Relaxed structures from a DFT study of one K atom on free-standing monolayer 1H-TaS2 with two S vacancies, one in each face and as close as they can be

They can include metastable forms and reference structures, such as a clean host or a free molecule. Learned potentials proposed many of the starting structures, and made any amorphous part.

A slab (KS30Ta16), relaxed in rev-vdW-DF2:
47
Lattice="13.3021 0 0 -6.6511 11.52 0 0 0 17" pbc="T T F"
S 3.28 0.033 6.094
S 6.649 0.011 6.141
S 10.018 0.008 6.051
S 1.663 2.828 6.101
S 11.653 2.841 6.051
S 4.981 2.882 6.134
S 0.019 5.745 6.093
S 3.333 5.755 6.117
S 6.645 5.766 6.133
S 9.966 5.757 6.141
S -1.674 8.647 6.132
S 1.685 8.63 6.093
S 5.033 8.666 6.101
S 8.263 8.663 6.094
S 8.307 2.884 6.158
Ta 1.623 0.927 7.613
Ta 11.604 0.981 7.583
Ta 6.659 9.65 7.612
Ta 8.372 0.933 7.681
Ta 4.986 0.966 7.684
Ta -0.01 3.813 7.652
Ta 10.029 3.803 7.681
Ta 3.322 3.856 7.685
Ta 6.635 3.85 7.704
Ta -1.616 6.686 7.675
Ta 1.655 6.725 7.678
Ta 4.973 6.715 7.685
Ta 8.306 6.718 7.684
Ta -3.369 9.626 7.654
Ta 0.053 9.576 7.675
Ta 3.343 9.622 7.652
S 3.219 0.019 9.222
S 6.652 0.001 9.229
S 10.09 0 9.24
S -1.606 2.782 9.239
S 1.621 2.781 9.217
S 8.327 2.872 9.228
S 9.976 5.758 9.229
S -1.687 8.654 9.212
S 5.053 8.725 9.216
S 8.244 8.722 9.221
S 4.964 2.87 9.255
S 0.017 5.728 9.251
S 3.324 5.76 9.257
S 6.647 5.786 9.256
S 1.7 8.641 9.252
K 13.101 0.115 10.949

A slab (KS30Ta16), relaxed in rev-vdW-DF2:
47
Lattice="13.3021 0 0 -6.6511 11.52 0 0 0 17" pbc="T T F"
S 3.282 0.045 6.094
S 6.65 0.023 6.148
S 10.018 0.021 6.057
S 1.66 2.842 6.1
S 4.981 2.896 6.137
S 11.653 2.853 6.057
S 0.018 5.757 6.097
S 3.333 5.768 6.124
S 6.645 5.776 6.137
S 9.967 5.768 6.148
S 1.685 8.645 6.097
S -1.674 8.659 6.134
S 5.03 8.679 6.097
S 8.266 8.673 6.091
S 8.308 2.897 6.162
Ta 1.628 0.943 7.614
Ta 11.6 0.997 7.593
Ta 6.66 9.656 7.607
Ta 8.374 0.949 7.687
Ta 4.982 0.981 7.687
Ta -0.01 3.825 7.657
Ta 10.028 3.812 7.688
Ta 3.319 3.862 7.688
Ta 6.636 3.861 7.709
Ta -1.614 6.702 7.68
Ta 1.651 6.739 7.681
Ta 4.977 6.734 7.687
Ta 8.304 6.734 7.686
Ta -3.37 9.638 7.653
Ta 0.051 9.586 7.68
Ta 3.344 9.636 7.655
S 3.219 0.03 9.224
S 6.651 0.014 9.231
S 10.087 0.011 9.247
S -1.605 2.796 9.248
S 1.62 2.793 9.221
S 8.326 2.886 9.236
S -3.327 5.772 9.231
S -1.69 8.669 9.216
S 5.054 8.74 9.219
S 8.245 8.738 9.223
S 4.963 2.885 9.259
S 0.017 5.74 9.256
S 3.325 5.774 9.255
S 6.646 5.798 9.258
S 1.7 8.655 9.255
K 13.123 0.04 10.943

A slab (KS30Ta16), relaxed in rev-vdW-DF2:
47
Lattice="13.3021 0 0 -6.6511 11.52 0 0 0 17" pbc="T T F"
S 3.282 0.034 6.092
S 6.648 0.013 6.149
S 10.016 0.01 6.06
S 1.659 2.833 6.099
S 11.65 2.84 6.06
S 4.979 2.885 6.137
S 0.015 5.746 6.099
S 3.329 5.757 6.123
S 6.642 5.765 6.139
S 9.964 5.756 6.149
S -1.676 8.648 6.135
S 1.682 8.634 6.098
S 5.027 8.667 6.101
S 8.261 8.661 6.093
S 8.305 2.885 6.165
Ta 1.624 0.932 7.607
Ta 11.596 0.984 7.599
Ta 6.655 9.647 7.609
Ta 8.372 0.936 7.69
Ta 4.98 0.97 7.687
Ta -0.014 3.814 7.657
Ta 6.632 3.85 7.71
Ta 10.026 3.801 7.69
Ta 3.318 3.853 7.688
Ta -1.618 6.69 7.681
Ta 1.65 6.728 7.683
Ta 4.972 6.72 7.689
Ta 8.301 6.723 7.688
Ta -3.374 9.627 7.653
Ta 0.049 9.576 7.681
Ta 3.34 9.624 7.658
S 3.213 0.019 9.222
S 6.647 0.003 9.233
S 1.617 2.78 9.219
S 8.323 2.874 9.236
S 9.972 5.761 9.233
S -1.694 8.658 9.217
S 5.051 8.728 9.22
S 8.241 8.727 9.224
S 10.086 -0.001 9.251
S -1.608 2.785 9.25
S 4.96 2.873 9.261
S 0.014 5.728 9.256
S 3.321 5.761 9.258
S 6.643 5.788 9.26
S 1.697 8.643 9.257
K 13.217 0.078 10.94

A slab (KS30Ta16), relaxed in rev-vdW-DF2:
47
Lattice="13.3021 0 0 -6.6511 11.52 0 0 0 17" pbc="T T F"
S -1.669 3.041 5.793
S 6.555 0.02 5.928
S 1.59 2.934 5.948
S 8.224 2.951 5.882
S 1.55 8.591 5.921
S 4.937 8.585 5.902
S 8.268 8.664 5.949
S 3.206 0.021 5.997
S 4.898 2.9 5.956
S 3.257 5.722 6.001
S 6.553 5.734 5.998
S -0.053 5.791 5.995
S 9.887 5.801 5.966
S -1.744 8.665 5.985
S 3.298 11.424 6.482
Ta 8.12 1.132 7.437
Ta 11.536 1.403 7.397
Ta 4.929 1.029 7.528
Ta 6.558 3.807 7.535
Ta -0.059 3.887 7.549
Ta 9.886 3.871 7.496
Ta -1.742 6.729 7.543
Ta 8.213 6.718 7.536
Ta 3.213 9.275 7.503
Ta 6.578 9.271 7.534
Ta -3.4 9.618 7.548
Ta -0.067 9.627 7.515
Ta 1.718 1.16 7.564
Ta 3.268 3.805 7.565
Ta 1.625 6.71 7.562
Ta 4.894 6.704 7.561
S 6.494 11.475 8.435
S 3.288 0.034 9.118
S 6.651 0.033 9.065
S 4.931 2.882 9.136
S 8.27 2.898 9.096
S 11.517 2.936 9.148
S 3.258 5.73 9.128
S 6.573 5.719 9.103
S -0.072 5.779 9.118
S 9.884 5.766 9.09
S -1.722 8.673 9.096
S 1.562 8.679 9.136
S 1.577 2.924 9.195
S 4.881 8.631 9.175
S 8.27 8.602 9.155
K -5.447 10.872 11.207

A slab (KS30Ta16), relaxed in rev-vdW-DF2:
47
Lattice="13.3021 0 0 -6.6511 11.52 0 0 0 17" pbc="T T F"
K 0.436 0.034 5.983
S 4.856 2.88 7.622
S 8.248 2.931 7.562
S 3.233 5.749 7.63
S 9.914 5.748 7.628
S 1.569 8.623 7.611
S -0.154 11.497 7.564
S 3.132 0.011 7.74
S 1.555 2.807 7.702
S 11.642 2.796 7.668
S -0.074 5.738 7.698
S 6.563 5.784 7.667
S -1.761 8.653 7.662
S 5.004 8.723 7.683
S 8.178 8.744 7.706
S 9.998 0.017 8.367
Ta 7.974 1.081 9.102
Ta 4.927 1.002 9.22
Ta 6.545 3.793 9.167
Ta 9.912 3.834 9.188
Ta 3.241 3.857 9.216
Ta -1.761 6.725 9.227
Ta 1.623 6.718 9.233
Ta 4.849 6.726 9.209
Ta 8.286 6.722 9.203
Ta 3.213 9.321 9.235
Ta -0.092 9.601 9.205
Ta -0.052 3.819 9.28
Ta -3.392 9.581 9.282
Ta 1.509 0.976 9.373
Ta 11.878 1.09 9.39
Ta 6.603 9.632 9.366
S 8.261 2.869 10.737
S 6.571 5.753 10.714
S 3.27 0.005 10.813
S 1.617 2.913 10.848
S 4.899 2.892 10.775
S 3.253 5.747 10.8
S 9.89 5.728 10.779
S -0.076 5.779 10.783
S -1.709 8.637 10.806
S 8.232 8.61 10.835
S 1.549 8.651 10.829
S -0.052 11.515 10.774
S 11.527 2.907 10.866
S 4.91 8.643 10.851
S 6.562 11.476 11.017
